Relaxed point defects in O5La2Y2Se (P-3m1)

Each is one defect in a periodic cell, named by the atoms that it adds and removes. Nearby atoms may have rearranged, and its site needn't be the most stable one. Unless it was free, the lattice is the bulk crystal's, which may come from another functional.

One interstitial Y atom (La14O35Se7Y15, charge +2, atomic moments summing to 0.8 μB), loosely relaxed in r2SCAN:
71
Lattice="-7.7689 -6.7281 0 -9.7111 3.364 0 0 0 -12.9575" pbc="T T T"
O -13.599 -3.394 -12.916
O -9.703 -3.36 -12.924
O -5.842 -3.382 -12.928
O -11.676 0.006 -12.924
O -7.766 0.035 -12.916
O -3.853 0.003 -12.923
La -7.773 -4.34 -11.571
La -2.082 -1.199 -11.586
La -7.616 2.155 -11.603
La -11.583 -4.496 -11.411
La -13.643 -1.18 -11.406
La -9.741 -1.05 -11.402
La -5.827 -1.125 -11.414
O -9.624 -5.653 -10.662
O -15.614 -2.317 -10.673
O -3.908 -2.283 -10.728
O -11.655 -2.24 -10.73
O -7.784 -2.202 -10.728
O -5.783 1.116 -10.726
O -9.716 1.23 -10.678
Y -0.007 0.001 -9.659
O -7.756 -4.531 -8.956
O -11.728 -4.447 -8.969
O -9.711 -1.191 -8.978
O -13.541 -1.07 -8.974
O -5.83 -1.124 -8.995
O -1.931 -1.057 -8.964
O -7.82 2.252 -8.979
Y -7.738 -2.308 -8.459
Y -11.659 -2.229 -8.451
Y -3.849 -2.175 -8.458
Y -5.912 1.124 -8.456
Y -9.984 -5.464 -8.227
Y -15.313 -2.105 -8.242
Y -9.701 0.868 -8.244
Se -7.77 -6.725 -6.537
Se -13.559 -3.385 -6.439
Se -9.714 -3.311 -6.439
Se -5.799 -3.312 -6.439
Se -7.737 -0.051 -6.441
Se -11.694 -0.021 -6.436
Se -3.951 -0.003 -6.439
Y -11.645 -4.475 -4.469
Y -7.765 -4.486 -4.5
Y -13.593 -1.133 -4.472
Y -9.72 -1.111 -4.469
Y -5.829 -1.124 -4.468
Y -1.944 -1.119 -4.497
Y -7.771 2.241 -4.496
O -9.699 -5.612 -3.965
O -15.552 -2.254 -3.963
O -9.714 1.139 -3.959
O -3.883 -2.25 -3.945
O -11.649 -2.242 -3.929
O -7.778 -2.242 -3.945
O -5.82 1.126 -3.949
O -11.637 -4.48 -2.207
O -7.767 -4.47 -2.219
O -13.601 -1.142 -2.207
O -9.721 -1.106 -2.201
O -5.829 -1.126 -2.205
O -1.957 -1.129 -2.215
O -7.755 2.231 -2.213
La -9.696 -5.614 -1.55
La -5.794 1.114 -1.559
La -15.553 -2.252 -1.549
La -3.9 -2.27 -1.548
La -11.65 -2.241 -1.504
La -7.78 -2.224 -1.546
La -9.712 1.139 -1.543
O -7.77 -6.726 -0.007

O in place of one La atom (La13O36Se7Y14, charge -3), loosely relaxed in r2SCAN:
70
Lattice="-7.7689 -6.7281 0 -9.7111 3.364 0 0 0 -12.9575" pbc="T T T"
O -8.262 -6.105 -12.415
La -11.628 -4.434 -11.391
La -9.707 -1.179 -11.42
La -13.686 -1.067 -11.407
La -5.855 -1.146 -11.409
La -1.922 -1.059 -11.359
La -7.783 2.312 -11.366
O -15.375 -2.311 -10.655
O -11.719 -2.173 -10.699
O -3.88 -2.194 -10.689
O -7.77 -2.08 -10.704
O -9.701 1.095 -10.714
O -5.845 1.141 -10.738
O -10.021 -5.704 -10.568
O -9.759 -1.138 -8.958
O -5.801 -1.094 -8.961
O -11.737 -4.38 -8.929
O -1.896 -1.157 -8.929
O -13.618 -1.03 -8.937
O -7.801 2.219 -8.94
O -7.793 -4.482 -8.803
Y -9.696 -5.556 -8.453
Y -7.781 -2.293 -8.521
Y -15.602 -2.191 -8.485
Y -5.838 1.148 -8.455
Y -11.709 -2.192 -8.432
Y -3.88 -2.2 -8.425
Y -9.711 1.092 -8.436
Se -13.629 -3.33 -6.459
Se -7.76 -0.016 -6.472
Se -3.884 0.043 -6.467
Se -9.734 -3.337 -6.45
Se -5.819 -3.326 -6.447
Se -11.654 0.025 -6.441
Se -9.711 3.36 -6.434
Y -11.655 -4.462 -4.501
Y -7.766 -4.467 -4.486
Y -13.598 -1.083 -4.509
Y -9.696 -1.15 -4.517
Y -5.826 -1.109 -4.492
Y -1.924 -1.073 -4.478
Y -7.762 2.265 -4.504
O -9.71 -5.562 -3.961
O -15.542 -2.216 -3.951
O -11.667 -2.229 -3.99
O -3.861 -2.182 -3.972
O -9.702 1.096 -3.986
O -5.829 1.133 -3.98
O -7.742 -2.254 -3.946
O -11.68 -4.486 -2.263
O -9.669 -1.19 -2.291
O -13.604 -1.073 -2.291
O -5.849 -1.09 -2.254
O -7.749 2.263 -2.275
O -7.762 -4.468 -2.215
O -1.879 -1.057 -2.232
La -9.695 1.023 -1.596
La -9.725 -5.532 -1.456
La -15.501 -2.182 -1.5
La -11.665 -2.223 -1.526
La -3.855 -2.193 -1.517
La -5.839 1.14 -1.518
La -7.732 -2.263 -1.439
O -9.401 3.059 -0.303
O -5.571 -3.192 -0.152
O -13.652 -3.312 -0.07
O -10.001 -3.214 -0.115
O -7.768 -0.05 -0.093
O -11.619 0.002 -0.109
O -3.89 0.061 -0.074

O in place of one La atom (La13O36Se7Y14, charge -5), loosely relaxed in r2SCAN:
70
Lattice="-7.7689 -6.7281 0 -9.7111 3.364 0 0 0 -12.9575" pbc="T T T"
O -9.624 -5.546 -11.86
La -9.665 -1.166 -11.458
La -13.634 -1.143 -11.452
La -7.816 2.338 -11.453
La -5.745 -1.127 -11.41
La -11.578 -4.566 -11.327
La -1.948 -1.004 -11.32
O -3.801 -2.334 -10.773
O -11.652 -2.201 -10.75
O -7.729 -2.11 -10.764
O -5.914 1.185 -10.81
O -15.437 -2.265 -10.698
O -9.668 1.102 -10.748
O -3.578 0.188 -9.837
O -5.849 -1.183 -8.972
O -9.684 -1.137 -8.975
O -13.599 -1.028 -8.973
O -7.71 2.247 -8.969
O -7.904 -4.585 -8.888
O -11.601 -4.226 -8.918
O -1.66 -1.163 -8.915
Y -7.78 -2.366 -8.591
Y -3.809 -2.067 -8.558
Y -5.635 1.079 -8.589
Y -15.591 -2.206 -8.533
Y -11.672 -2.104 -8.462
Y -9.558 1.087 -8.461
Y -9.78 -5.648 -8.378
Se -13.565 -3.348 -6.485
Se -5.782 -3.338 -6.496
Se -7.676 -0.004 -6.484
Se -11.618 0.07 -6.461
Se -17.44 -3.353 -6.437
Se -9.694 -3.338 -6.447
Se -3.85 0.023 -6.436
Y -11.579 -4.465 -4.46
Y -7.736 -4.462 -4.484
Y -13.563 -1.099 -4.524
Y -9.654 -1.097 -4.538
Y -5.795 -1.115 -4.51
Y -1.886 -1.046 -4.458
Y -7.705 2.274 -4.529
O -9.653 -5.554 -3.983
O -15.514 -2.21 -3.975
O -11.614 -2.23 -3.995
O -7.727 -2.249 -3.978
O -3.83 -2.203 -3.995
O -5.738 1.137 -3.991
O -9.673 1.171 -4.003
O -9.643 -1.088 -2.355
O -13.573 -1.102 -2.313
O -5.826 -1.097 -2.314
O -7.666 2.256 -2.333
O -11.571 -4.491 -2.196
O -7.732 -4.462 -2.203
O -1.886 -1.011 -2.219
La -9.651 1.152 -1.552
La -15.508 -2.23 -1.49
La -11.596 -2.191 -1.541
La -7.745 -2.225 -1.456
La -3.851 -2.205 -1.525
La -5.771 1.118 -1.519
La -9.59 -5.533 -1.263
O -9.428 3.116 -0.26
O -5.549 -3.236 -0.179
O -9.79 -2.968 -0.246
O -13.616 -3.322 -0.076
O -4.104 -0.109 -0.112
O -11.601 0.013 -0.137
O -7.744 -0.013 -0.13

O in place of one Y atom (La14O36Se7Y13, charge -1), loosely relaxed in r2SCAN:
70
Lattice="-7.7689 -6.7281 0 -9.7111 3.364 0 0 0 -12.9575" pbc="T T T"
O -11.648 -0.004 -12.9
O -9.686 3.14 -12.856
O -9.918 -3.277 -12.81
O -5.662 -3.244 -12.84
La -7.769 -4.481 -11.624
La -9.763 -1.162 -11.452
La -13.673 -1.08 -11.464
La -5.808 -1.126 -11.474
La -1.874 -1.127 -11.468
La -11.618 -4.482 -11.424
La -7.774 2.224 -11.442
O -9.651 -5.597 -10.761
O -7.772 -2.259 -10.81
O -15.6 -2.243 -10.766
O -11.76 -2.218 -10.717
O -3.843 -2.206 -10.742
O -9.684 1.057 -10.684
O -5.786 1.115 -10.71
O -7.764 -4.454 -9
O -11.554 -4.441 -8.963
O -9.753 -1.233 -8.989
O -5.822 -1.18 -9.019
O -13.708 -1.066 -8.981
O -1.922 -1.124 -9.036
O -7.74 2.232 -9.023
Y -7.773 -2.242 -8.573
Y -9.651 -5.634 -8.483
Y -15.598 -2.286 -8.487
Y -11.755 -2.204 -8.528
Y -3.833 -2.19 -8.543
Y -5.805 1.114 -8.466
Y -9.691 1.095 -8.445
Se -7.761 -0.04 -6.559
Se -3.904 -0.042 -6.552
Se -13.516 -3.384 -6.54
Se -11.722 -0.053 -6.526
Se -9.705 3.264 -6.55
Se -9.369 -3.48 -6.281
Se -6.142 -3.477 -6.284
O -7.754 -4.077 -5.568
Y -11.681 -4.504 -4.451
Y -5.801 -1.062 -4.453
Y -1.951 -1.116 -4.518
Y -7.775 2.231 -4.523
Y -13.571 -1.167 -4.448
Y -9.697 -1.071 -4.445
O -3.873 -2.26 -3.983
O -11.64 -2.24 -3.967
O -9.729 1.112 -3.977
O -5.828 1.14 -3.964
O -10.065 -5.801 -3.878
O -15.207 -2.453 -3.883
O -7.747 -1.773 -3.835
O -11.703 -4.428 -2.184
O -1.895 -1.169 -2.201
O -13.581 -1.073 -2.173
O -9.772 -1.138 -2.161
O -5.732 -1.09 -2.169
O -7.799 2.168 -2.219
La -9.765 -5.634 -1.611
La -15.515 -2.292 -1.617
La -7.746 -2.177 -1.59
O -7.781 -4.476 -1.459
La -11.677 -2.232 -1.485
La -3.841 -2.224 -1.514
La -9.706 1.096 -1.502
La -5.835 1.142 -1.508
O -13.668 -3.365 -0.021
O -7.731 -0.021 -0.011
O -3.833 0.054 -0.004

O in place of one Y atom (La14O36Se7Y13, charge -3), loosely relaxed in r2SCAN:
70
Lattice="-7.7689 -6.7281 0 -9.7111 3.364 0 0 0 -12.9575" pbc="T T T"
O -9.929 -3.218 -12.863
O -5.626 -3.187 -12.863
O -11.644 -0.019 -12.915
O -9.694 3.025 -12.82
La -7.766 -4.514 -11.575
La -11.643 -4.465 -11.453
La -7.799 2.219 -11.453
La -9.733 -1.157 -11.403
La -13.621 -1.087 -11.424
La -5.818 -1.141 -11.43
La -1.883 -1.14 -11.417
O -9.686 -5.592 -10.79
O -7.764 -2.298 -10.78
O -15.569 -2.234 -10.78
O -5.811 1.122 -10.772
O -11.696 -2.242 -10.7
O -3.86 -2.217 -10.704
O -9.701 1.072 -10.665
O -11.642 -4.512 -9.044
O -7.771 -4.501 -9.025
O -9.7 -1.164 -9
O -13.621 -1.12 -9.02
O -5.855 -1.12 -9.034
O -1.922 -1.101 -9.005
O -7.751 2.253 -9.032
Y -9.673 -5.596 -8.453
Y -15.567 -2.225 -8.451
Y -3.907 -2.249 -8.451
Y -5.829 1.119 -8.503
Y -11.648 -2.274 -8.442
Y -7.778 -2.3 -8.444
Y -9.697 1.132 -8.424
Se -13.601 -3.39 -6.556
Se -3.885 0.016 -6.561
Se -17.47 -3.363 -6.495
Se -9.734 -3.371 -6.508
Se -5.809 -3.354 -6.521
Se -11.669 -0.006 -6.534
Se -7.747 -0.018 -6.534
Y -9.805 -1.135 -4.566
Y -5.704 -1.117 -4.572
Y -11.655 -4.469 -4.541
Y -13.648 -1.132 -4.54
Y -1.917 -1.11 -4.537
Y -7.77 2.202 -4.549
O -7.75 -1.858 -4.11
O -11.71 -2.208 -4.001
O -3.832 -2.231 -3.996
O -9.731 1.07 -3.999
O -5.802 1.106 -4.005
O -10.09 -5.816 -3.884
O -15.194 -2.494 -3.886
O -7.735 -3.239 -3.542
O -9.736 -1.184 -2.256
O -5.789 -1.125 -2.256
O -11.714 -4.408 -2.222
O -1.875 -1.168 -2.206
O -13.601 -1.042 -2.215
O -7.796 2.138 -2.232
La -9.776 -5.621 -1.641
La -15.494 -2.298 -1.641
La -5.822 1.107 -1.569
La -7.758 -2.259 -1.51
La -11.682 -2.212 -1.533
La -3.862 -2.208 -1.532
La -9.703 1.049 -1.524
O -7.768 -4.585 -1.183
O -13.657 -3.335 -0.056
O -3.854 0.049 -0.084
O -7.755 -0.022 0.001

O in place of one Y atom (La14O36Se7Y13, charge -5), loosely relaxed in r2SCAN:
70
Lattice="-7.7689 -6.7281 0 -9.7111 3.364 0 0 0 -12.9575" pbc="T T T"
O -7.778 0.038 -12.951
O -13.626 -3.378 -12.905
O -5.687 -3.248 -12.853
O -11.623 -0.047 -12.851
O -3.863 0.059 -12.901
O -9.799 3.067 -12.812
O -9.979 -3.301 -12.744
La -7.828 -4.494 -11.645
La -13.643 -1.118 -11.472
La -5.85 -1.132 -11.498
La -7.837 2.253 -11.487
La -11.683 -4.485 -11.439
La -9.763 -1.168 -11.442
La -1.945 -1.149 -11.445
O -9.696 -5.606 -10.759
O -7.783 -2.294 -10.792
O -15.619 -2.214 -10.799
O -5.882 1.11 -10.754
O -11.722 -2.236 -10.68
O -3.913 -2.241 -10.725
O -9.727 1.072 -10.683
O -5.87 -1.132 -9.067
O -7.795 2.274 -9.062
O -11.664 -4.522 -9.038
O -7.801 -4.489 -9.041
O -9.724 -1.166 -9.027
O -13.661 -1.123 -9.044
O -1.969 -1.117 -9.022
Y -9.701 -5.606 -8.466
Y -11.677 -2.269 -8.452
Y -7.798 -2.295 -8.48
Y -3.944 -2.256 -8.474
Y -15.599 -2.223 -8.487
Y -9.731 1.124 -8.458
Y -5.868 1.116 -8.516
Se -13.617 -3.383 -6.602
Se -11.698 -0.011 -6.557
Se -7.777 -0.019 -6.617
Se -3.932 0.003 -6.56
Se -9.734 -3.374 -6.515
Se -5.853 -3.366 -6.541
Se -0.002 -0.002 -6.527
Y -9.793 -1.105 -4.562
Y -7.769 2.133 -4.568
Y -11.695 -4.477 -4.534
Y -5.799 -1.235 -4.473
Y -13.707 -1.072 -4.479
Y -1.921 -1.07 -4.543
O -15.106 -2.6 -3.979
O -11.687 -2.249 -4.013
O -3.742 -2.185 -4.043
O -7.828 -1.63 -3.969
O -9.768 1.087 -4.017
O -5.841 1.125 -4.022
O -10.052 -5.767 -3.871
O -5.9 -3.387 -2.957
O -11.735 -4.45 -2.22
O -9.76 -1.17 -2.213
O -1.93 -1.209 -2.196
O -5.72 -0.897 -2.158
O -7.889 2.204 -2.239
O -13.424 -1.16 -2.15
La -7.632 -2.287 -1.803
La -15.583 -2.095 -1.819
La -9.878 -5.722 -1.572
La -3.987 -2.307 -1.637
La -11.607 -2.276 -1.503
La -9.735 1.054 -1.53
La -5.924 1.239 -1.542
O -7.949 -4.549 -1.299

O in place of one Y atom (La14O36Se7Y13, charge -4, atomic moments summing to 0.5 μB), loosely relaxed in r2SCAN:
70
Lattice="-7.7689 -6.7281 0 -9.7111 3.364 0 0 0 -12.9575" pbc="T T T"
O -11.676 -0.017 -12.891
O -7.74 -0.011 -12.922
O -9.952 -3.17 -12.838
O -5.623 -3.16 -12.81
O -9.694 3.04 -12.844
La -7.76 -4.489 -11.58
La -11.624 -4.461 -11.471
La -7.786 2.228 -11.469
La -13.629 -1.089 -11.442
La -9.745 -1.142 -11.42
La -5.822 -1.134 -11.427
La -1.9 -1.129 -11.443
O -9.675 -5.588 -10.784
O -7.776 -2.283 -10.762
O -15.573 -2.234 -10.774
O -5.802 1.133 -10.755
O -11.704 -2.237 -10.691
O -3.857 -2.219 -10.686
O -9.703 1.088 -10.676
O -11.633 -4.505 -9.047
O -7.769 -4.491 -9.012
O -9.709 -1.155 -9.005
O -13.63 -1.115 -9.023
O -5.852 -1.116 -9.028
O -1.916 -1.099 -9.016
O -7.751 2.247 -9.036
Y -9.673 -5.598 -8.459
Y -15.568 -2.231 -8.455
Y -5.82 1.125 -8.498
Y -11.659 -2.266 -8.447
Y -7.781 -2.286 -8.445
Y -3.899 -2.244 -8.448
Y -9.699 1.132 -8.438
Se -13.601 -3.387 -6.57
Se -3.88 0.007 -6.576
Se -9.743 -3.362 -6.52
Se -5.806 -3.347 -6.532
Se -11.664 -0.003 -6.544
Se -7.753 -0.016 -6.535
Se -9.699 3.336 -6.518
Y -9.807 -1.142 -4.559
Y -5.697 -1.114 -4.568
Y -11.672 -4.476 -4.54
Y -13.63 -1.13 -4.54
Y -1.9 -1.111 -4.519
Y -7.791 2.206 -4.533
O -7.747 -1.864 -4.073
O -11.704 -2.213 -4.004
O -3.854 -2.248 -4.012
O -9.732 1.026 -4.022
O -5.785 1.094 -4.017
O -10.134 -5.836 -3.907
O -15.147 -2.51 -3.918
O -7.694 -3.265 -3.529
O -9.755 -1.163 -2.252
O -5.793 -1.124 -2.257
O -11.678 -4.405 -2.224
O -1.974 -1.238 -2.21
O -13.62 -1.07 -2.218
O -7.703 2.078 -2.236
La -9.683 -5.663 -1.681
La -15.581 -2.335 -1.689
La -9.705 1.129 -1.576
La -5.766 1.102 -1.565
La -3.903 -2.25 -1.526
La -11.694 -2.216 -1.533
La -7.78 -2.211 -1.506
O -7.768 -4.485 -1.081
O -13.637 -3.373 -0.023
O -3.847 0.016 -0.028

Se in place of one La atom (La13O35Se8Y14, charge +1), loosely relaxed in r2SCAN:
70
Lattice="-7.7689 -6.7281 0 -9.7111 3.364 0 0 0 -12.9575" pbc="T T T"
O -13.669 -3.32 -12.86
O -7.77 -0.088 -12.863
O -11.65 -0.007 -12.877
O -3.813 0.038 -12.862
La -11.639 -4.453 -11.47
La -9.73 -1.167 -11.462
La -5.801 -1.153 -11.47
La -13.625 -1.083 -11.462
La -1.895 -1.118 -11.466
La -7.805 2.234 -11.47
Se -7.768 -4.487 -10.894
O -5.827 1.118 -10.781
O -9.423 -5.433 -10.701
O -7.758 -2.594 -10.705
O -11.678 -2.23 -10.708
O -3.859 -2.229 -10.709
O -15.837 -2.074 -10.699
O -9.71 1.091 -10.709
O -7.77 -4.489 -9.084
O -11.627 -4.532 -9.044
O -13.634 -1.162 -9.026
O -9.655 -1.139 -9.027
O -5.88 -1.125 -9.046
O -1.956 -1.069 -9.028
O -7.744 2.289 -9.045
Y -3.892 -2.254 -8.469
Y -11.644 -2.249 -8.467
Y -9.718 1.128 -8.469
Y -5.829 1.119 -8.511
Y -9.781 -5.649 -8.371
Y -15.466 -2.286 -8.368
Y -7.769 -2.164 -8.37
Se -7.766 -6.711 -6.516
Se -13.567 -3.388 -6.496
Se -9.69 -3.377 -6.515
Se -5.844 -3.374 -6.515
Se -11.656 -0.002 -6.529
Se -7.765 0.03 -6.5
Se -3.914 -0.017 -6.499
Y -11.64 -4.497 -4.502
Y -7.765 -4.487 -4.489
Y -13.599 -1.129 -4.516
Y -9.701 -1.122 -4.517
Y -5.841 -1.129 -4.503
Y -1.943 -1.114 -4.514
Y -7.764 2.256 -4.503
O -9.699 -5.596 -3.962
O -11.639 -2.255 -4.004
O -7.763 -2.259 -3.963
O -15.551 -2.243 -3.962
O -3.899 -2.25 -4.002
O -9.706 1.135 -4.002
O -5.825 1.118 -3.974
O -13.61 -1.14 -2.262
O -9.686 -1.129 -2.261
O -1.949 -1.101 -2.261
O -11.663 -4.515 -2.231
O -7.769 -4.488 -2.197
O -5.846 -1.102 -2.231
O -7.739 2.248 -2.231
La -3.889 -2.263 -1.564
La -11.632 -2.243 -1.568
La -9.722 1.137 -1.565
La -5.824 1.119 -1.559
La -9.691 -5.606 -1.488
La -7.774 -2.265 -1.492
La -15.546 -2.226 -1.49
O -9.953 -3.226 -0.076
O -5.582 -3.228 -0.077
O -9.712 3.086 -0.079

Se in place of one La atom (La13O35Se8Y14, charge -1), loosely relaxed in r2SCAN:
70
Lattice="-7.7689 -6.7281 0 -9.7111 3.364 0 0 0 -12.9575" pbc="T T T"
O -13.715 -3.296 -12.899
O -11.595 -0.07 -12.935
O -7.747 -0.052 -12.915
Se -7.646 -4.427 -11.591
La -5.737 -1.133 -11.465
La -13.595 -1.037 -11.47
La -11.655 -4.456 -11.402
La -9.682 -1.214 -11.45
La -1.85 -1.109 -11.386
La -7.806 2.288 -11.45
O -6.142 -5.263 -10.901
O -7.6 -2.695 -10.938
O -11.663 -2.18 -10.705
O -3.807 -2.21 -10.674
O -9.639 1.033 -10.704
O -5.87 1.14 -10.747
O -10.09 -5.812 -10.59
O -9.599 -1.228 -9.05
O -7.785 2.37 -9.05
O -11.745 -4.405 -8.955
O -5.885 -1.161 -9.043
O -13.689 -1.141 -9.028
O -1.85 -1.207 -8.938
O -7.832 -4.52 -8.745
Y -9.735 -5.622 -8.451
Y -11.686 -2.239 -8.454
Y -3.871 -2.248 -8.45
Y -9.674 1.082 -8.453
Y -5.854 1.144 -8.491
Y -7.758 -2.361 -8.411
Y -15.64 -2.179 -8.408
Se -13.627 -3.356 -6.466
Se -11.643 -0.024 -6.497
Se -7.749 -0.013 -6.494
Se -3.903 0.006 -6.509
Se -9.743 -3.356 -6.444
Se -5.804 -3.351 -6.447
Se -9.71 3.336 -6.436
Y -11.654 -4.475 -4.498
Y -7.775 -4.487 -4.491
Y -13.597 -1.128 -4.495
Y -9.688 -1.141 -4.495
Y -5.829 -1.117 -4.508
Y -1.919 -1.107 -4.508
Y -7.769 2.257 -4.488
O -7.751 -2.26 -3.95
O -11.647 -2.235 -3.964
O -3.863 -2.226 -4.008
O -9.696 1.097 -3.97
O -5.825 1.126 -3.968
O -9.724 -5.592 -3.941
O -15.551 -2.234 -3.937
O -13.614 -1.128 -2.253
O -5.856 -1.105 -2.265
O -1.873 -1.07 -2.253
O -11.66 -4.497 -2.227
O -7.777 -4.485 -2.225
O -9.659 -1.16 -2.231
O -7.747 2.271 -2.218
La -3.845 -2.197 -1.581
La -9.705 -5.587 -1.47
La -7.738 -2.274 -1.46
La -15.547 -2.216 -1.469
La -11.642 -2.231 -1.535
La -9.69 1.112 -1.535
La -5.817 1.109 -1.536
O -9.925 -3.254 -0.067
O -5.369 -3.069 -0.06
O -3.929 0.02 -0.072
O -9.677 3.092 -0.034

Se in place of one La atom (La13O35Se8Y14, charge -3), loosely relaxed in r2SCAN:
70
Lattice="-7.7689 -6.7281 0 -9.7111 3.364 0 0 0 -12.9575" pbc="T T T"
Se -7.728 -5.49 -12.082
La -11.668 -4.394 -11.378
La -9.679 -1.184 -11.429
La -5.85 -1.167 -11.412
La -13.651 -1.041 -11.391
La -7.759 2.272 -11.35
La -1.932 -1.051 -11.337
O -7.758 -2.169 -10.735
O -3.842 -2.172 -10.675
O -11.696 -2.133 -10.698
O -9.715 1.098 -10.726
O -5.838 1.12 -10.736
O -10.205 -5.777 -10.485
O -14.993 -2.495 -10.445
O -9.715 -1.153 -8.964
O -5.817 -1.117 -8.961
O -7.754 -4.548 -8.86
O -11.773 -4.337 -8.913
O -1.867 -1.16 -8.903
O -13.555 -0.956 -8.88
O -7.811 2.133 -8.91
Y -7.763 -2.33 -8.543
Y -5.836 1.134 -8.454
Y -9.696 -5.572 -8.427
Y -15.542 -2.225 -8.408
Y -11.698 -2.171 -8.432
Y -3.863 -2.178 -8.405
Y -9.703 1.066 -8.429
Se -9.719 -3.34 -6.46
Se -7.752 -0.038 -6.455
Se -3.89 0.049 -6.466
Se -13.618 -3.344 -6.45
Se -5.827 -3.332 -6.442
Se -11.638 0.022 -6.422
Se -9.708 3.353 -6.429
Y -11.663 -4.456 -4.508
Y -7.768 -4.473 -4.5
Y -13.599 -1.088 -4.513
Y -9.686 -1.14 -4.504
Y -5.839 -1.115 -4.491
Y -1.931 -1.09 -4.503
Y -7.766 2.243 -4.511
O -9.727 -5.561 -3.974
O -15.54 -2.238 -3.977
O -11.658 -2.22 -3.99
O -3.878 -2.196 -3.994
O -9.701 1.099 -3.974
O -5.826 1.129 -3.978
O -7.751 -2.264 -3.938
O -11.684 -4.475 -2.277
O -7.765 -4.485 -2.256
O -9.66 -1.157 -2.27
O -13.633 -1.079 -2.292
O -5.865 -1.099 -2.259
O -1.892 -1.058 -2.289
O -7.759 2.247 -2.275
La -9.711 1.061 -1.567
La -9.759 -5.55 -1.514
La -15.497 -2.23 -1.545
La -11.671 -2.207 -1.531
La -3.849 -2.189 -1.534
La -5.832 1.13 -1.523
La -7.74 -2.283 -1.432
O -9.7 3.103 -0.268
O -13.666 -3.343 -0.104
O -10.047 -3.15 -0.095
O -5.523 -3.076 -0.097
O -7.756 -0.05 -0.068
O -11.642 0.022 -0.117
O -3.844 0.068 -0.118

Se in place of one La atom (La13O35Se8Y14, charge -5), loosely relaxed in r2SCAN:
70
Lattice="-7.7689 -6.7281 0 -9.7111 3.364 0 0 0 -12.9575" pbc="T T T"
O -10.451 -3.003 -12.955
O -5.305 -2.965 -12.948
Se -7.955 -4.529 -12.295
La -11.589 -4.416 -11.387
La -9.678 -1.271 -11.395
La -5.744 -1.153 -11.383
La -13.678 -1.038 -11.394
La -1.76 -1.036 -11.411
La -7.787 2.223 -11.389
O -3.711 -2.183 -10.656
O -5.788 1.133 -10.734
O -15.218 -2.437 -10.572
O -11.74 -2.148 -10.614
O -9.702 0.982 -10.64
O -10.188 -5.871 -10.461
O -7.696 -1.837 -10.537
O -11.717 -4.369 -8.884
O -9.756 -1.221 -8.883
O -1.782 -1.164 -8.877
O -5.681 -1.101 -8.907
O -13.631 -1.002 -8.894
O -7.786 2.152 -8.909
O -7.778 -4.495 -8.783
Y -7.739 -2.287 -8.46
Y -15.571 -2.228 -8.479
Y -5.799 1.127 -8.476
Y -9.685 -5.588 -8.424
Y -11.72 -2.198 -8.406
Y -3.784 -2.183 -8.431
Y -9.673 1.023 -8.419
Se -13.639 -3.362 -6.467
Se -7.73 -0.04 -6.466
Se -3.866 0.032 -6.463
Se -9.738 -3.349 -6.435
Se -5.79 -3.343 -6.445
Se -11.651 0 -6.422
Se -9.696 3.324 -6.441
Y -7.764 -4.486 -4.572
Y -11.672 -4.467 -4.52
Y -9.694 -1.172 -4.502
Y -13.661 -1.114 -4.492
Y -5.813 -1.126 -4.501
Y -1.912 -1.096 -4.499
Y -7.774 2.231 -4.505
O -9.754 -5.583 -4.023
O -15.561 -2.293 -4.005
O -11.729 -2.212 -4.026
O -7.722 -2.237 -4.007
O -3.838 -2.206 -4.004
O -9.699 1.051 -4.014
O -5.826 1.113 -3.997
O -7.776 -4.495 -2.439
O -11.69 -4.475 -2.31
O -9.672 -1.29 -2.299
O -13.791 -1.076 -2.281
O -5.835 -1.117 -2.286
O -1.831 -1.026 -2.287
O -7.761 2.231 -2.3
La -11.801 -2.182 -1.57
La -9.687 0.982 -1.552
La -9.739 -5.529 -1.524
La -7.711 -2.316 -1.463
La -3.806 -2.175 -1.534
La -5.839 1.122 -1.521
La -15.663 -2.291 -1.428
O -11.671 0.026 -0.161
O -3.847 0.105 -0.154
O -13.731 -3.374 -0.127
O -7.697 -0.126 -0.127
O -9.518 2.629 -0.025

Se in place of one La atom (La13O35Se8Y14, charge -2, atomic moments summing to 0.8 μB), loosely relaxed in r2SCAN:
70
Lattice="-7.7689 -6.7281 0 -9.7111 3.364 0 0 0 -12.9575" pbc="T T T"
La -9.786 -1.175 -11.465
La -7.803 2.191 -11.465
La -11.602 -4.474 -11.419
La -13.63 -1.071 -11.425
La -5.792 -1.145 -11.437
La -1.863 -1.048 -11.427
Se -6.982 -4.02 -10.973
O -7.857 -2.233 -10.766
O -5.822 1.102 -10.756
O -9.868 -5.68 -10.664
O -15.509 -2.373 -10.726
O -11.724 -2.217 -10.697
O -3.813 -2.198 -10.735
O -9.709 1.058 -10.707
O -11.706 -4.449 -8.964
O -9.73 -1.164 -8.981
O -1.908 -1.163 -8.961
O -13.623 -1.102 -8.984
O -5.843 -1.13 -9.009
O -7.78 2.202 -8.986
O -7.828 -4.523 -8.708
Y -9.746 -5.628 -8.481
Y -3.882 -2.246 -8.47
Y -5.843 1.118 -8.483
Y -15.57 -2.26 -8.446
Y -7.791 -2.276 -8.438
Y -11.686 -2.241 -8.44
Y -9.715 1.086 -8.449
Se -13.627 -3.369 -6.482
Se -9.737 -3.362 -6.455
Se -5.821 -3.362 -6.474
Se -11.664 -0.006 -6.475
Se -7.769 -0.026 -6.484
Se -3.896 -0.004 -6.493
Se -9.714 3.34 -6.455
Y -11.653 -4.492 -4.508
Y -7.778 -4.492 -4.487
Y -13.614 -1.125 -4.508
Y -9.712 -1.145 -4.499
Y -5.835 -1.123 -4.513
Y -1.932 -1.106 -4.511
Y -7.78 2.247 -4.506
O -9.708 -5.594 -3.953
O -11.67 -2.257 -3.995
O -7.759 -2.271 -3.953
O -15.568 -2.242 -3.951
O -3.881 -2.231 -4.002
O -9.713 1.104 -3.993
O -5.833 1.13 -3.994
O -11.653 -4.527 -2.263
O -9.689 -1.159 -2.267
O -13.631 -1.13 -2.287
O -5.854 -1.087 -2.283
O -1.918 -1.077 -2.272
O -7.755 2.251 -2.267
O -7.785 -4.494 -2.199
La -3.878 -2.229 -1.573
La -9.708 1.114 -1.558
La -9.7 -5.591 -1.462
La -11.67 -2.251 -1.548
La -7.746 -2.264 -1.478
La -15.549 -2.232 -1.473
La -5.83 1.128 -1.54
O -5.588 -3.174 -0.281
O -13.663 -3.357 -0.066
O -10.008 -3.23 -0.11
O -9.686 3.039 -0.117
O -11.661 -0.061 -0.018
O -7.754 -0.048 -0.025
O -3.888 0.024 -0.045
